Relaxed structures from a DFT study of NH2 adsorbed on Si0.5Ge0.5(100), with OH on each dimer's Si and H on its Ge, on alternate sides of the row

They can include metastable forms and reference structures, such as a clean host or a free molecule. Learned potentials proposed many of the starting structures, and made any amorphous part.

A slab (Ge28H26NO4Si28, net moment 1 μB), relaxed in r2SCAN+rVV10 with the first 32 atoms held:
87
Lattice="11.0667 0 0 0 11.0667 0 0 0 28" pbc="T T F"
H 3.598 0.842 5.015
H 9.121 0.841 5.006
H 4.704 1.916 5.021
H 10.257 1.954 5.036
H 0.807 3.582 5.037
H 6.372 3.599 5.017
H 1.93 4.685 5.029
H 7.483 4.721 5.046
H 9.133 6.326 5.044
H 3.584 6.371 5
H 4.724 7.489 5.036
H 10.237 7.505 5.044
H 0.831 9.102 5.049
H 6.342 9.119 5.042
H 1.928 10.234 5.017
H 7.467 10.225 5.018
Ge 2.767 0 5.959
Ge 8.3 0 5.959
Si 0 2.767 5.959
Ge 5.533 2.767 5.959
Ge 2.767 5.533 5.959
Si 8.3 5.533 5.959
Si 0 8.3 5.959
Si 5.533 8.3 5.959
Si 1.383 1.383 7.343
Ge 6.917 1.383 7.343
Si 4.15 4.15 7.343
Ge 9.683 4.15 7.343
Si 1.383 6.917 7.343
Si 6.917 6.917 7.343
Ge 4.15 9.683 7.343
Ge 9.683 9.683 7.343
Si 2.74 2.803 8.673
Si 0.034 5.522 8.705
Ge 5.533 5.533 8.722
Ge 2.755 8.275 8.743
Si 8.264 8.285 8.686
Si 5.54 11.064 8.715
Ge 0 0.042 8.758
Ge 8.335 2.738 8.788
Ge 4.14 1.413 10.027
Ge 9.642 6.882 10.031
Si 1.378 4.14 10.094
Si 6.934 4.162 10.061
Si 1.397 9.699 10.057
Ge 6.897 9.657 10.122
Si 9.72 1.397 10.226
Ge 4.159 6.912 10.223
Ge 5.561 2.825 11.436
Si 8.236 5.512 11.419
Ge 11.049 8.326 11.375
Si 2.767 11.065 11.358
Si 0.07 2.779 11.533
Ge 2.715 5.476 11.6
Si 5.543 8.322 11.608
Ge 8.334 11.023 11.586
Si 1.452 1.306 12.81
Ge 9.676 4.216 12.841
Si 4.072 9.759 12.819
Ge 6.839 1.376 12.914
Si 6.964 6.882 12.86
Ge 1.294 6.98 12.924
Si 9.765 9.619 12.91
Ge 4.206 4.117 12.988
Si 4.998 0.412 14.108
Ge 3.268 2.168 14.139
Si 10.536 6.037 14.138
Ge 8.804 7.791 14.123
Ge 2.234 8.9 14.095
Si 0.487 10.618 14.061
Ge 8.396 2.685 14.231
Si 5.51 5.671 14.278
O 4.292 6.638 14.848
H 9.4 1.71 14.895
H 4.563 7.323 15.47
H 2.834 2.468 15.59
H 7.334 4.811 15.565
H 8.395 8.156 15.559
H 2.581 8.629 15.572
O 5.376 10.904 15.622
O 0.07 11.006 15.624
N 6.378 5.126 15.655
O 10.875 5.489 15.667
H 6.036 0.331 16.116
H 0.616 0.605 16.051
H 0.335 6.071 16.222
H 5.896 4.581 16.357

A slab (Ge28H26NO4Si28, net moment 1 μB), relaxed in r2SCAN+rVV10 with the first 32 atoms held:
87
Lattice="11.0667 0 0 0 11.0667 0 0 0 28" pbc="T T F"
H 3.598 0.842 5.015
H 9.121 0.841 5.006
H 4.704 1.916 5.021
H 10.257 1.954 5.036
H 0.807 3.582 5.037
H 6.372 3.599 5.017
H 1.93 4.685 5.029
H 7.483 4.721 5.046
H 9.133 6.326 5.044
H 3.584 6.371 5
H 4.724 7.489 5.036
H 10.237 7.505 5.044
H 0.831 9.102 5.049
H 6.342 9.119 5.042
H 1.928 10.234 5.017
H 7.467 10.225 5.018
Ge 2.767 0 5.959
Ge 8.3 0 5.959
Si 0 2.767 5.959
Ge 5.533 2.767 5.959
Ge 2.767 5.533 5.959
Si 8.3 5.533 5.959
Si 0 8.3 5.959
Si 5.533 8.3 5.959
Si 1.383 1.383 7.343
Ge 6.917 1.383 7.343
Si 4.15 4.15 7.343
Ge 9.683 4.15 7.343
Si 1.383 6.917 7.343
Si 6.917 6.917 7.343
Ge 4.15 9.683 7.343
Ge 9.683 9.683 7.343
Si 2.746 2.801 8.674
Si 0.035 5.523 8.701
Ge 5.533 5.533 8.726
Ge 2.753 8.278 8.741
Si 8.264 8.281 8.687
Si 5.54 11.063 8.711
Ge 11.063 0.047 8.761
Ge 8.334 2.738 8.789
Ge 4.15 1.412 10.032
Ge 9.643 6.875 10.034
Si 1.377 4.139 10.084
Si 6.935 4.159 10.069
Si 1.395 9.701 10.056
Ge 6.896 9.657 10.113
Si 9.714 1.399 10.231
Ge 4.157 6.919 10.22
Si 2.765 0.002 11.356
Si 8.241 5.504 11.43
Ge 11.043 8.331 11.373
Si 0.067 2.796 11.528
Ge 5.569 2.824 11.453
Ge 2.704 5.488 11.589
Si 5.538 8.331 11.604
Ge 8.304 11.029 11.579
Si 1.445 1.316 12.799
Si 6.954 6.883 12.847
Si 4.071 9.771 12.824
Ge 9.688 4.208 12.872
Ge 1.284 6.986 12.927
Si 9.748 9.63 12.896
Ge 6.853 1.377 12.956
Ge 4.18 4.125 12.972
Si 4.987 0.427 14.124
Ge 3.255 2.179 14.135
Si 10.523 6.051 14.149
Ge 8.792 7.799 14.109
Ge 2.219 8.919 14.096
Si 0.457 10.643 14.052
Ge 8.63 2.465 14.189
Si 5.594 5.565 14.249
O 6.449 4.456 15.142
H 4.901 7.658 15.226
N 4.759 6.661 15.259
H 2.813 2.486 15.583
H 8.383 8.159 15.551
H 2.582 8.618 15.565
O 5.328 10.906 15.641
O 0.021 11.053 15.603
H 8.445 2.738 15.696
O 10.851 5.54 15.697
H 7.024 4.815 15.826
H 3.926 6.422 15.774
H 0.577 0.641 16.035
H 5.85 0.409 16.212
H 0.05 6.222 16.319

A slab (Ge28H26NO4Si28, net moment 1 μB), relaxed in r2SCAN+rVV10 with the first 32 atoms held:
87
Lattice="11.0667 0 0 0 11.0667 0 0 0 28" pbc="T T F"
H 3.598 0.842 5.015
H 9.121 0.841 5.006
H 4.704 1.916 5.021
H 10.257 1.954 5.036
H 0.807 3.582 5.037
H 6.372 3.599 5.017
H 1.93 4.685 5.029
H 7.483 4.721 5.046
H 9.133 6.326 5.044
H 3.584 6.371 5
H 4.724 7.489 5.036
H 10.237 7.505 5.044
H 0.831 9.102 5.049
H 6.342 9.119 5.042
H 1.928 10.234 5.017
H 7.467 10.225 5.018
Ge 2.767 0 5.959
Ge 8.3 0 5.959
Si 0 2.767 5.959
Ge 5.533 2.767 5.959
Ge 2.767 5.533 5.959
Si 8.3 5.533 5.959
Si 0 8.3 5.959
Si 5.533 8.3 5.959
Si 1.383 1.383 7.343
Ge 6.917 1.383 7.343
Si 4.15 4.15 7.343
Ge 9.683 4.15 7.343
Si 1.383 6.917 7.343
Si 6.917 6.917 7.343
Ge 4.15 9.683 7.343
Ge 9.683 9.683 7.343
Si 2.724 2.808 8.674
Si 0.048 5.515 8.699
Ge 5.546 5.514 8.722
Ge 2.747 8.299 8.741
Si 8.256 8.306 8.689
Si 5.55 11.047 8.718
Ge 0.01 0.037 8.763
Ge 8.313 2.744 8.785
Ge 4.121 1.391 9.989
Ge 9.665 6.903 9.985
Si 1.363 4.127 10.125
Si 6.911 4.133 10.103
Si 1.42 9.725 10.097
Si 9.691 1.381 10.191
Ge 4.181 6.933 10.173
Ge 6.911 9.672 10.173
Si 2.813 0.025 11.414
Ge 5.519 2.718 11.444
Si 8.289 5.527 11.356
Ge 11.063 8.324 11.367
Si 11.057 2.752 11.522
Ge 8.339 0.005 11.64
Ge 2.738 5.531 11.553
Si 5.539 8.293 11.619
Si 1.385 1.3 12.795
Ge 9.634 4.209 12.843
Si 7.007 6.838 12.831
Ge 4.238 4.164 12.926
Ge 1.307 6.973 12.913
Si 9.777 9.605 12.909
Si 4.109 9.748 12.857
Ge 6.828 1.382 13.014
Ge 2.623 2.825 14.145
Si 6.094 5.1 14.148
Si 10.563 6.006 14.12
Ge 8.865 7.734 14.096
Ge 2.267 8.867 14.114
Si 0.491 10.582 14.088
Ge 7.781 3.313 14.175
Si 5.457 10.974 14.354
H 1.603 3.783 14.821
H 6.725 9.009 14.775
N 6.306 9.793 15.25
H 4.235 1.559 15.312
O 4.698 0.738 15.551
H 8.206 3.021 15.623
H 8.493 8.034 15.556
H 2.651 8.523 15.565
O 0.008 11.004 15.617
O 5.757 5.52 15.712
O 10.83 5.682 15.718
H 0.399 4.986 15.912
H 5.464 6.42 15.88
H 6.882 10.079 16.03
H 0.693 0.224 16.227

A slab (Ge28H26NO4Si28, net moment 1 μB), relaxed in r2SCAN+rVV10 with the first 32 atoms held:
87
Lattice="11.0667 0 0 0 11.0667 0 0 0 28" pbc="T T F"
H 3.598 0.842 5.015
H 9.121 0.841 5.006
H 4.704 1.916 5.021
H 10.257 1.954 5.036
H 0.807 3.582 5.037
H 6.372 3.599 5.017
H 1.93 4.685 5.029
H 7.483 4.721 5.046
H 9.133 6.326 5.044
H 3.584 6.371 5
H 4.724 7.489 5.036
H 10.237 7.505 5.044
H 0.831 9.102 5.049
H 6.342 9.119 5.042
H 1.928 10.234 5.017
H 7.467 10.225 5.018
Ge 2.767 0 5.959
Ge 8.3 0 5.959
Si 0 2.767 5.959
Ge 5.533 2.767 5.959
Ge 2.767 5.533 5.959
Si 8.3 5.533 5.959
Si 0 8.3 5.959
Si 5.533 8.3 5.959
Si 1.383 1.383 7.343
Ge 6.917 1.383 7.343
Si 4.15 4.15 7.343
Ge 9.683 4.15 7.343
Si 1.383 6.917 7.343
Si 6.917 6.917 7.343
Ge 4.15 9.683 7.343
Ge 9.683 9.683 7.343
Si 2.725 2.807 8.674
Si 0.05 5.515 8.708
Ge 5.549 5.523 8.72
Ge 2.732 8.283 8.74
Si 8.255 8.306 8.69
Si 5.55 11.047 8.716
Ge 0.008 0.027 8.756
Ge 8.325 2.763 8.786
Ge 4.116 1.384 9.987
Ge 9.66 6.903 9.995
Si 1.371 4.128 10.133
Si 6.956 4.189 10.105
Si 1.369 9.675 10.099
Si 9.729 1.41 10.173
Ge 4.152 6.91 10.171
Ge 6.907 9.668 10.172
Ge 5.542 2.774 11.373
Si 8.324 5.571 11.429
Ge 11.01 8.29 11.441
Si 2.771 11.041 11.36
Si 0.038 2.742 11.545
Ge 8.369 0.032 11.581
Ge 2.745 5.5 11.592
Si 5.508 8.276 11.591
Si 1.458 1.282 12.809
Si 4.09 9.74 12.822
Ge 6.855 1.424 12.917
Ge 9.679 4.191 12.859
Si 6.935 6.861 12.853
Ge 1.311 6.958 12.948
Si 9.748 9.675 12.934
Ge 4.224 4.079 12.95
Si 5.04 0.4 14.087
Ge 3.296 2.129 14.113
Ge 7.784 3.32 14.146
Si 6.052 5.075 14.135
Ge 8.042 8.541 14.114
Ge 2.27 8.876 14.122
Si 0.508 10.604 14.093
Si 11.014 5.545 14.293
H 2.004 4.696 15.182
O 9.851 6.306 15.201
N 1.011 4.728 15.356
H 2.894 2.422 15.576
H 8.173 2.97 15.598
H 8.147 8.386 15.64
H 2.67 8.551 15.573
O 5.387 10.946 15.627
O 0.058 11.04 15.635
O 5.572 5.492 15.668
H 0.713 3.923 15.888
H 10.182 6.804 15.955
H 5.997 0.425 16.13
H 6.16 6.082 16.149
H 0.758 0.334 16.186

A slab (Ge28H26NO4Si28, net moment 1 μB), relaxed in r2SCAN+rVV10 with the first 32 atoms held:
87
Lattice="11.0667 0 0 0 11.0667 0 0 0 28" pbc="T T F"
H 3.598 0.842 5.015
H 9.121 0.841 5.006
H 4.704 1.916 5.021
H 10.257 1.954 5.036
H 0.807 3.582 5.037
H 6.372 3.599 5.017
H 1.93 4.685 5.029
H 7.483 4.721 5.046
H 9.133 6.326 5.044
H 3.584 6.371 5
H 4.724 7.489 5.036
H 10.237 7.505 5.044
H 0.831 9.102 5.049
H 6.342 9.119 5.042
H 1.928 10.234 5.017
H 7.467 10.225 5.018
Ge 2.767 0 5.959
Ge 8.3 0 5.959
Si 0 2.767 5.959
Ge 5.533 2.767 5.959
Ge 2.767 5.533 5.959
Si 8.3 5.533 5.959
Si 0 8.3 5.959
Si 5.533 8.3 5.959
Si 1.383 1.383 7.343
Ge 6.917 1.383 7.343
Si 4.15 4.15 7.343
Ge 9.683 4.15 7.343
Si 1.383 6.917 7.343
Si 6.917 6.917 7.343
Ge 4.15 9.683 7.343
Ge 9.683 9.683 7.343
Si 2.721 2.81 8.675
Si 0.047 5.517 8.701
Ge 5.539 5.527 8.721
Ge 2.755 8.277 8.742
Si 8.257 8.305 8.688
Si 5.547 11.051 8.714
Ge 0.003 0.043 8.761
Ge 8.333 2.736 8.788
Ge 4.113 1.388 9.988
Ge 9.664 6.904 9.988
Si 1.36 4.13 10.131
Si 6.941 4.163 10.067
Si 1.397 9.698 10.063
Si 9.72 1.395 10.226
Ge 4.167 6.913 10.213
Ge 6.906 9.673 10.165
Ge 5.537 2.766 11.375
Si 8.296 5.536 11.366
Ge 11.052 8.324 11.373
Si 2.779 11.054 11.367
Si 0.027 2.771 11.576
Ge 2.717 5.5 11.603
Si 5.542 8.301 11.625
Ge 8.346 11.059 11.631
Si 1.44 1.291 12.812
Si 6.993 6.845 12.828
Si 4.087 9.748 12.836
Ge 6.845 1.433 12.939
Ge 4.197 4.085 12.945
Ge 9.652 4.247 12.877
Ge 1.282 6.978 12.932
Si 9.763 9.601 12.921
Si 5.029 0.408 14.106
Ge 3.276 2.142 14.117
Si 6.038 5.096 14.095
Ge 8.797 7.766 14.129
Ge 2.259 8.876 14.117
Si 0.487 10.594 14.075
Ge 7.768 3.341 14.157
Si 10.548 6.047 14.2
H 8.343 8.148 15.55
H 8.146 2.998 15.611
O 5.528 5.578 15.612
H 2.66 8.535 15.564
O 5.407 10.921 15.624
O 0.006 11.042 15.6
O 10.915 5.672 15.739
H 0.818 5.488 15.956
H 3.184 5.627 16
H 6.004 0.402 16.14
H 0.626 0.516 16.097
H 6.117 6.185 16.072
H 2.583 4.134 16.173
N 2.399 5.111 16.388
H 2.469 5.204 17.396
